Relaxed structures from a DFT study of the aqueous equilibrium [Sn(NH3)2(H2O)2]²⁺ + NH3 ⇌ [Sn(NH3)3(H2O)2]²⁺

They can include metastable forms and fragments. Learned potentials proposed many of the starting structures.

A dissolved species (11 H, 3 N, 1 O and 1 Sn atoms, charge +2, singlet), relaxed in B3LYP-D4 in a continuum of water:
16
pbc="F F F"
Sn -0.675 -0.369 1.028
N -0.348 1.654 -0.04
H -1.241 2.129 -0.215
H 0.219 2.279 0.541
H 0.127 1.565 -0.944
N -1.989 -0.764 -0.923
H -2.886 -0.271 -0.859
H -2.206 -1.761 -1.014
H -1.547 -0.47 -1.8
N 0.964 -1.259 -0.342
H 0.673 -2.16 -0.737
H 1.825 -1.425 0.189
H 1.207 -0.649 -1.13
O 1.595 0.651 2.042
H 1.927 0.083 2.756
H 2.355 0.768 1.448

A dissolved species (9 H, 3 N and 1 Sn atoms, charge +2, singlet), relaxed in B3LYP-D4 in a continuum of water:
13
pbc="F F F"
Sn -0.929 0.879 0.786
N 0.334 1.393 -1.078
H 0.988 2.158 -0.873
H -0.265 1.712 -1.848
H 0.892 0.608 -1.434
N -1.393 -1.085 -0.338
H -2.103 -0.93 -1.063
H -1.772 -1.789 0.304
H -0.578 -1.504 -0.799
N 0.973 -0.228 1.488
H 0.754 -0.877 2.252
H 1.666 0.436 1.851
H 1.433 -0.773 0.751

A dissolved species (13 H, 3 N, 2 O and 1 Sn atoms, charge +2, singlet), relaxed in B3LYP-D4 in a continuum of water:
19
pbc="F F F"
Sn 0.572 -0.063 0.863
N -0.147 -0.868 -1.18
H -1.16 -1.019 -1.218
H 0.096 -0.251 -1.961
H 0.296 -1.773 -1.365
N -1.704 0.54 1.164
H -2.21 0.717 0.29
H -2.207 -0.202 1.659
H -1.783 1.389 1.734
N 0.544 2.044 -0.233
H -0.152 2.12 -0.981
H 0.352 2.798 0.434
H 1.459 2.239 -0.65
O 2.774 -0.229 -0.871
O -0.691 -2.526 1.248
H 2.723 0.298 -1.685
H -1.621 -2.584 0.974
H -0.705 -2.732 2.196
H 3.565 0.103 -0.418

A dissolved species (13 H, 3 N, 2 O and 1 Sn atoms, charge +2, singlet), relaxed in B3LYP-D4 in a continuum of water:
19
pbc="F F F"
Sn -0.766 0.324 0.651
N -1.018 1.139 -1.56
H -1.227 2.142 -1.557
H -1.803 0.668 -2.02
H -0.193 1.006 -2.153
N 1.125 1.753 0.51
H 1.675 1.704 1.373
H 0.836 2.73 0.394
H 1.759 1.534 -0.266
N 0.63 -1.243 -0.323
H 0.473 -1.352 -1.329
H 1.624 -1.03 -0.191
H 0.463 -2.158 0.106
O 0.966 -0.709 2.604
O -2.44 -1.488 -0.677
H 0.808 -0.25 3.445
H -2.764 -2.152 -0.048
H 1.919 -0.61 2.45
H -2.067 -2.007 -1.408

A dissolved species (11 H, 3 N, 1 O and 1 Sn atoms, charge +2, singlet), relaxed in B3LYP-D4 in a continuum of water:
16
pbc="F F F"
Sn 0.517 -0.196 -1.163
N 1.378 1.845 -0.273
H 0.999 2.102 0.645
H 1.182 2.625 -0.908
H 2.397 1.793 -0.174
N -1.459 0.741 -0.416
H -2.258 0.163 -0.691
H -1.605 1.673 -0.819
H -1.498 0.847 0.604
N 0.919 -0.882 1.01
H 0.776 -1.893 1.101
H 0.309 -0.428 1.699
H 1.886 -0.686 1.289
O -1.205 -2.23 -0.838
H -1.538 -2.409 0.057
H -0.8 -3.065 -1.121

A dissolved species with 12 outer waters (37 H, 3 N, 14 O and 1 Sn atoms, charge +2, singlet), relaxed in B3LYP-D4 in a continuum of water:
55
pbc="F F F"
Sn 2.494 0.021 0.811
N 0.766 0.052 -0.719
H 0.602 0.975 -1.132
H 0.983 -0.591 -1.485
H -0.112 -0.26 -0.302
N 0.791 0.322 2.442
H -0.12 0.001 2.098
H 1.032 -0.269 3.245
H 0.679 1.282 2.775
N 2.298 2.373 0.671
H 1.326 2.688 0.806
H 2.875 2.822 1.387
H 2.613 2.718 -0.241
O 3.53 0.499 -1.8
O 1.116 -2.427 1.193
H 3.134 1.354 -2.118
H 0.164 -2.176 1.243
H 1.214 -2.857 0.312
H 4.49 0.634 -1.801
O -1.531 -2.683 -1.398
H -1.667 -2.022 -2.094
H -0.579 -2.935 -1.469
O -0.26 2.975 -1.821
H -0.367 3.088 -0.848
H -0.968 2.344 -2.073
O -3.676 -2.054 2.627
H -4.137 -1.196 2.449
H -3.512 -2.061 3.582
O 2.04 -2.3 3.794
H 1.59 -2.961 4.34
H 1.747 -2.489 2.875
O -1.484 -1.511 1.073
H -2.223 -1.803 1.662
H -1.628 -1.953 0.199
O 2.588 -1.746 -3.026
H 2.958 -0.918 -2.631
H 2.105 -1.459 -3.816
O -4.799 0.345 1.852
H -4.988 0.984 2.555
H -4.007 0.702 1.381
O 2.359 2.826 -2.475
H 1.381 2.857 -2.308
H 2.49 3.194 -3.362
O 1.151 -3.356 -1.397
H 1.691 -2.783 -2.003
H 1.372 -4.271 -1.629
O -2.45 1.02 0.576
H -2.063 0.131 0.775
H -2.502 1.048 -0.406
O -2.336 1.119 -2.227
H -2.098 0.258 -2.605
H -3.125 1.4 -2.717
O -0.61 2.997 0.938
H -1.043 3.767 1.336
H -1.298 2.284 0.907

A dissolved species with 12 outer waters (35 H, 3 N, 13 O and 1 Sn atoms, charge +2, singlet), relaxed in B3LYP-D4 in a continuum of water:
52
pbc="F F F"
Sn -0.727 -0.303 2.27
N -1.521 1.507 1.079
H -1.438 1.331 0.07
H -2.51 1.68 1.282
H -1.007 2.364 1.299
N -2.221 -1.351 0.68
H -3.195 -1.174 0.942
H -2.105 -2.369 0.638
H -2.087 -0.98 -0.267
N 0.724 -0.659 0.541
H 0.698 -1.647 0.242
H 1.699 -0.424 0.763
H 0.457 -0.102 -0.275
O 0.899 1.544 2.761
H 1.589 1.231 3.4
H 1.376 1.932 1.988
O 2.692 0.594 4.574
H 3.538 0.379 4.105
H 2.934 1.251 5.245
O -1.14 0.428 -1.756
H -0.967 -0.44 -2.191
H -1.92 0.836 -2.202
O 2.151 2.547 0.526
H 2.542 3.432 0.576
H 1.576 2.545 -0.284
O -2.005 -4.404 0.04
H -2.451 -4.205 -0.822
H -2.135 -5.351 0.195
O -1.716 4.099 -1.848
H -1.958 4.386 -0.954
H -0.86 3.621 -1.739
O -0.66 -2.104 -2.713
H -0.147 -2.573 -2.005
H -0.157 -2.228 -3.532
O 0.563 2.506 -1.676
H 1.089 2.575 -2.487
H 0.031 1.67 -1.769
O -2.982 -3.58 -2.385
H -2.206 -3.008 -2.597
H -3.731 -2.97 -2.303
O 0.441 -3.381 -0.564
H -0.377 -3.867 -0.287
H 1.124 -4.055 -0.694
O 3.645 0.278 0.714
H 3.212 1.158 0.587
H 4.139 0.109 -0.102
O -3.177 1.953 -2.797
H -2.757 2.775 -2.441
H -4.012 1.865 -2.313
O 4.896 -0.068 3.101
H 4.521 0.092 2.198
H 5.632 0.556 3.186

A dissolved species (10 H, 2 N, 2 O and 1 Sn atoms, charge +2, singlet), relaxed in B3LYP-D4 in a continuum of water:
15
pbc="F F F"
Sn 0.942 0.516 0.65
N 0.516 -1.381 -0.596
H -0.115 -1.197 -1.383
H 0.092 -2.123 -0.029
H 1.385 -1.758 -0.988
N -1.241 1.081 0.169
H -1.351 1.371 -0.808
H -1.891 0.305 0.334
H -1.552 1.863 0.756
O 1.136 1.313 -1.713
O -0.332 -0.726 2.387
H 1.967 1.029 -2.131
H 1.143 2.284 -1.779
H 0.249 -1.155 3.038
H -0.947 -1.421 2.095

A dissolved species (8 H, 2 N, 1 O and 1 Sn atoms, charge +2, singlet), relaxed in B3LYP-D4 in a continuum of water:
12
pbc="F F F"
Sn 0.676 0.817 -1.085
N 0.443 -1.448 -0.732
H -0.235 -1.673 0.005
H 1.338 -1.875 -0.465
H 0.129 -1.917 -1.589
N 0.817 0.928 1.206
H 1.735 0.608 1.537
H 0.703 1.896 1.525
H 0.106 0.364 1.684
O -1.573 0.963 -0.636
H -2.157 1.026 -1.413
H -1.982 0.31 -0.038

A dissolved species (10 H, 2 N, 2 O and 1 Sn atoms, charge +2, singlet), relaxed in B3LYP-D4 in a continuum of water:
15
pbc="F F F"
Sn -0.375 -0.864 0.901
N 1.34 -0.665 -0.631
H 1.685 -1.592 -0.905
H 2.136 -0.146 -0.246
H 1.051 -0.187 -1.491
N -1.12 1.17 0.102
H -1.899 1.048 -0.553
H -0.393 1.705 -0.387
H -1.458 1.756 0.872
O 1.009 0.77 2.147
O -1.398 -1.67 -1.211
H -2.306 -1.993 -1.084
H 1.586 1.374 1.647
H -1.444 -1.06 -1.968
H 1.586 0.352 2.808

A dissolved species (10 H, 2 N, 2 O and 1 Sn atoms, charge +2, singlet), relaxed in B3LYP-D4 in a continuum of water:
15
pbc="F F F"
Sn -0.118 -0.812 -1.019
N 0.926 1.213 -0.67
H 1.917 1.091 -0.435
H 0.5 1.761 0.085
H 0.886 1.788 -1.518
N -0.786 -0.651 1.189
H -1.044 -1.574 1.555
H -0.046 -0.282 1.797
H -1.604 -0.042 1.297
O -1.944 0.834 -1.332
O 1.989 -1.511 0.1
H 2.099 -2.476 0.146
H -2.785 0.43 -1.604
H -2.169 1.419 -0.588
H 2.18 -1.188 0.997

A dissolved species with 12 outer waters (34 H, 2 N, 14 O and 1 Sn atoms, charge +2, singlet), relaxed in B3LYP-D4 in a continuum of water:
51
pbc="F F F"
Sn 0.412 -1.463 -1.473
N 1.2 0.693 -1.307
H 2.122 0.739 -0.866
H 0.574 1.288 -0.759
H 1.276 1.104 -2.254
N -0.334 -1.244 0.707
H 0.083 -1.974 1.288
H -0.084 -0.336 1.117
H -1.349 -1.34 0.776
O -1.728 -0.145 -1.794
O 2.433 -1.975 -0.171
H 2.164 -2.823 0.265
H -2.412 -0.832 -1.594
H -1.839 0.549 -1.092
H 2.57 -1.314 0.556
O 0.378 1.544 1.719
H 0.145 1.779 2.649
H 0.854 2.331 1.345
O 2.711 0.015 1.676
H 1.866 0.513 1.794
H 3.012 -0.214 2.569
O -1.348 0.703 -4.38
H -2.024 1.35 -4.63
H -1.577 0.43 -3.46
O 1.206 1.676 -4.084
H 0.272 1.395 -4.248
H 1.199 2.64 -4.18
O 1.81 3.578 0.591
H 2.657 3.094 0.425
H 1.463 3.789 -0.289
O -0.307 2.2 4.3
H 0.146 1.671 4.975
H -1.251 2.061 4.476
O -3.681 -0.444 1.25
H -3.383 -0.719 2.13
H -3.095 0.307 0.998
O 4.088 2.046 0.392
H 4.335 1.745 -0.496
H 3.701 1.254 0.835
O 1.277 -4.275 0.753
H 1.19 -4.387 1.712
H 0.355 -4.188 0.421
O -1.995 1.561 0.31
H -2.338 2.461 0.212
H -1.158 1.638 0.835
O -1.301 -4.095 -0.359
H -2.018 -3.433 -0.5
H -1.336 -4.671 -1.137
O -3.288 -2.167 -0.813
H -3.528 -1.631 -0.012
H -4.125 -2.487 -1.182

A dissolved species with 12 outer waters (36 H, 2 N, 15 O and 1 Sn atoms, charge +2, singlet), relaxed in B3LYP-D4 in a continuum of water:
54
pbc="F F F"
Sn 0.428 0.461 -1.765
N 1.344 2.453 -1.067
H 2.363 2.34 -0.999
H 0.995 2.762 -0.148
H 1.153 3.205 -1.735
N -1.038 0.457 0.017
H -1.034 -0.461 0.476
H -0.838 1.174 0.718
H -1.988 0.621 -0.325
O -1.263 2.006 -2.526
O 1.95 -0.23 0.08
H 1.925 -1.216 0.183
H -2.075 1.44 -2.628
H -1.479 2.68 -1.822
H 1.724 0.14 0.973
O -2.091 -2.097 -1.872
H -1.722 -2.199 -0.968
H -1.365 -2.37 -2.477
O -3.274 0.213 -2.692
H -2.851 -0.618 -2.349
H -4.01 0.391 -2.087
O 1.699 -2.901 0.478
H 1.907 -3.051 1.437
H 2.184 -3.575 -0.021
O -1.015 -2.477 0.728
H -1.505 -3.312 0.925
H -0.087 -2.747 0.536
O 4.178 1.184 -0.792
H 4.742 1.429 -0.043
H 3.505 0.575 -0.414
O -0.287 -1.409 3.154
H -0.673 -1.78 2.32
H -1.006 -1.387 3.803
O -0.103 5.844 -1.649
H 0.116 5.63 -2.57
H 0.758 5.895 -1.204
O -1.673 3.817 -0.57
H -1.131 4.561 -0.919
H -1.175 3.498 0.209
O -2.4 -4.798 1.225
H -3.095 -4.938 0.561
H -2.869 -4.815 2.074
O 1.929 -3.078 3.177
H 2.692 -2.62 3.56
H 1.163 -2.477 3.33
O 0.053 3.05 1.593
H 0.474 2.279 2.044
H 0.125 3.791 2.212
O -0.075 -2.853 -3.641
H 0.227 -3.768 -3.527
H 0.717 -2.313 -3.484
O 1.217 0.751 2.502
H 1.928 0.824 3.157
H 0.629 0.02 2.822

A dissolved species (11 H, 3 N, 1 O and 1 Sn atoms, charge +2, singlet), relaxed in B3LYP-D4 in a continuum of water:
16
pbc="F F F"
Sn -0.31 -0.994 0.763
N -1.044 -0.259 -1.303
H -2.023 0.038 -1.252
H -0.504 0.534 -1.665
H -0.988 -1.005 -2.005
N 0.899 0.97 0.947
H 0.448 1.611 1.608
H 1.847 0.792 1.296
H 0.994 1.472 0.057
N 1.592 -1.59 -0.551
H 2.392 -1.81 0.051
H 1.899 -0.865 -1.207
H 1.398 -2.432 -1.103
O -2.204 0.847 1.24
H -2.352 0.938 2.195
H -2.045 1.753 0.929

A dissolved species (9 H, 3 N and 1 Sn atoms, charge +2, singlet), relaxed in B3LYP-D4 in a continuum of water:
13
pbc="F F F"
Sn -0.925 1.133 -0.332
N -0.286 0.343 1.743
H 0.19 1.078 2.278
H -1.104 0.057 2.292
H 0.349 -0.462 1.702
N -1.1 -1.103 -0.891
H -1.961 -1.507 -0.506
H -0.319 -1.677 -0.556
H -1.147 -1.218 -1.909
N 1.301 0.862 -0.881
H 1.86 1.65 -0.534
H 1.719 0.004 -0.505
H 1.421 0.838 -1.9

A dissolved species (13 H, 3 N, 2 O and 1 Sn atoms, charge +2, singlet), relaxed in B3LYP-D4 in a continuum of water:
19
pbc="F F F"
Sn -0.91 0.362 -0.3
N 0.737 -0.304 1.182
H 1.02 -1.28 1.055
H 1.582 0.271 1.115
H 0.392 -0.216 2.142
N -0.225 -1.525 -1.56
H 0.763 -1.772 -1.442
H -0.777 -2.345 -1.293
H -0.377 -1.372 -2.562
N 0.9 1.301 -1.511
H 0.664 1.396 -2.504
H 1.766 0.755 -1.461
H 1.113 2.239 -1.161
O -0.043 2.598 1.173
O -1.928 -1.898 1.019
H -0.501 3.385 0.835
H -0.35 2.521 2.091
H -1.307 -2.507 1.45
H -2.519 -1.61 1.732

A dissolved species (13 H, 3 N, 2 O and 1 Sn atoms, charge +2, singlet), relaxed in B3LYP-D4 in a continuum of water:
19
pbc="F F F"
Sn 0.147 0.94 0.47
N -2.148 0.368 0.314
H -2.498 0.065 1.228
H -2.708 1.179 0.032
H -2.351 -0.383 -0.353
N 0.5 -1.296 -0.019
H -0.319 -1.882 0.173
H 0.765 -1.454 -0.996
H 1.265 -1.655 0.56
N -0.175 1.146 -1.869
H 0.725 1.308 -2.33
H -0.599 0.324 -2.31
H -0.775 1.948 -2.088
O -0.48 -0.474 2.813
O 2.697 0.785 -0.699
H 0.234 -0.359 3.46
H -0.606 -1.435 2.761
H 3.365 0.914 -0.007
H 2.962 -0.038 -1.14

A dissolved species (11 H, 3 N, 1 O and 1 Sn atoms, charge +2, singlet), relaxed in B3LYP-D4 in a continuum of water:
16
pbc="F F F"
Sn -0.756 0.767 -0.705
N 1.322 0.478 -1.844
H 1.172 0.074 -2.774
H 1.99 -0.128 -1.357
H 1.785 1.382 -1.986
N 0.682 0.988 1.095
H 1.386 1.715 0.925
H 1.19 0.123 1.311
H 0.167 1.255 1.939
N -0.534 -1.525 -0.498
H -0.478 -1.974 -1.418
H -1.344 -1.926 -0.014
H 0.302 -1.807 0.025
O -2.28 0.058 1.395
H -1.836 -0.308 2.177
H -2.77 0.827 1.728

A dissolved species (13 H, 3 N, 2 O and 1 Sn atoms, charge +2, singlet), relaxed in B3LYP-D4 in a continuum of water:
19
pbc="F F F"
Sn 0.787 0.634 0.027
N -0.217 -1.438 -0.177
H -0.708 -1.73 0.674
H -0.89 -1.482 -0.949
H 0.498 -2.147 -0.366
N -0.731 0.934 1.826
H -1.621 0.44 1.705
H -0.954 1.926 1.958
H -0.317 0.599 2.7
N -1.124 1.402 -1.156
H -1.332 2.378 -0.922
H -0.957 1.363 -2.166
H -1.975 0.862 -0.969
O 1.677 -1.029 2.102
O 1.208 -0.337 -2.569
H 2.281 -1.702 1.748
H 2.226 -0.512 2.713
H 0.415 -0.472 -3.112
H 1.734 0.309 -3.067

A dissolved species with 12 outer waters (35 H, 3 N, 13 O and 1 Sn atoms, charge +2, singlet), relaxed in B3LYP-D4 in a continuum of water:
52
pbc="F F F"
Sn -0.342 -2.201 1.943
N -1.565 -1.641 0.092
H -2.565 -1.646 0.308
H -1.336 -0.704 -0.266
H -1.401 -2.321 -0.67
N 0.666 -0.142 1.867
H 0.347 0.446 2.639
H 1.69 -0.226 1.937
H 0.46 0.362 1.001
N 1.302 -2.601 0.254
H 2.222 -2.755 0.674
H 1.384 -1.817 -0.414
H 1.069 -3.441 -0.282
O -2.188 -0.618 2.894
H -1.78 -0.139 3.653
H -2.424 0.106 2.266
O -0.943 1.196 -0.903
H -1.289 1.452 -1.796
H -0.352 1.929 -0.591
O 0.717 -1.906 -3.55
H 1.103 -1.285 -2.881
H 1.457 -2.221 -4.091
O 0.762 2.983 0.242
H 1.6 2.469 0.237
H 0.411 2.938 1.157
O -1.354 -0.581 -4.786
H -2.105 -1.194 -4.778
H -0.609 -1.081 -4.371
O 1.354 -0.247 -1.548
H 2.051 0.33 -1.161
H 0.508 0.216 -1.352
O -0.711 2.831 2.691
H -0.973 3.734 2.927
H -1.475 2.461 2.183
O 3.659 -0.333 1.92
H 4.111 -1.143 1.635
H 4.19 0.004 2.659
O -2.61 1.51 1.209
H -2.12 1.392 0.354
H -3.479 1.874 0.982
O -1.938 1.697 -3.384
H -1.522 2.432 -3.858
H -1.717 0.888 -3.913
O 3.058 1.41 -0.126
H 3.374 0.833 0.61
H 3.849 1.837 -0.488
O -0.983 1.027 4.795
H -0.811 1.743 4.14
H -0.107 0.749 5.102
O -0.828 -3.602 -1.998
H -0.27 -3.064 -2.606
H -1.546 -3.942 -2.552

A dissolved species with 12 outer waters (37 H, 3 N, 14 O and 1 Sn atoms, charge +2, singlet), relaxed in B3LYP-D4 in a continuum of water:
55
pbc="F F F"
Sn -1.582 -0.152 -0.098
N 0.107 -0.679 1.38
H 0.648 -1.521 1.137
H 0.767 0.099 1.459
H -0.297 -0.828 2.309
N -0.874 -2.023 -1.37
H 0.035 -2.389 -1.08
H -1.549 -2.784 -1.267
H -0.805 -1.796 -2.373
N 0.151 0.864 -1.277
H -0.183 1.133 -2.213
H 0.963 0.241 -1.378
H 0.468 1.713 -0.805
O -0.971 2.107 1.417
O -2.364 -2.484 1.443
H -1.369 2.831 0.875
H -1.514 2.001 2.23
H -2.325 -2.093 2.354
H -3.299 -2.687 1.287
O -0.38 -1.214 -4.215
H 0.609 -1.17 -4.137
H -0.561 -1.743 -5.006
O 1.012 4.284 -0.902
H 1.342 3.809 -0.103
H 1.37 5.182 -0.831
O -1.217 1.372 -3.915
H -0.947 0.45 -4.142
H -0.771 1.932 -4.567
O 3.45 0.807 0.662
H 2.774 1.474 0.938
H 3.775 0.418 1.487
O 2.284 -0.933 -3.803
H 2.42 -1.003 -2.824
H 2.866 -1.605 -4.19
O 2.535 -1.065 -1.111
H 2.884 -0.404 -0.466
H 2.219 -1.821 -0.573
O 1.63 2.742 1.323
H 0.682 2.484 1.484
H 1.902 3.251 2.101
O -1.685 3.984 -0.429
H -2.079 4.826 -0.156
H -0.743 4.196 -0.646
O -0.649 -4.526 0.876
H -1.299 -3.827 1.139
H -0.656 -5.169 1.6
O -2.158 -1.296 3.875
H -1.361 -1.488 4.393
H -2.216 -0.313 3.84
O 1.656 -3.14 0.555
H 2.329 -3.461 1.173
H 0.86 -3.716 0.694
O -2.416 1.484 3.7
H -3.359 1.712 3.64
H -2.105 1.932 4.503
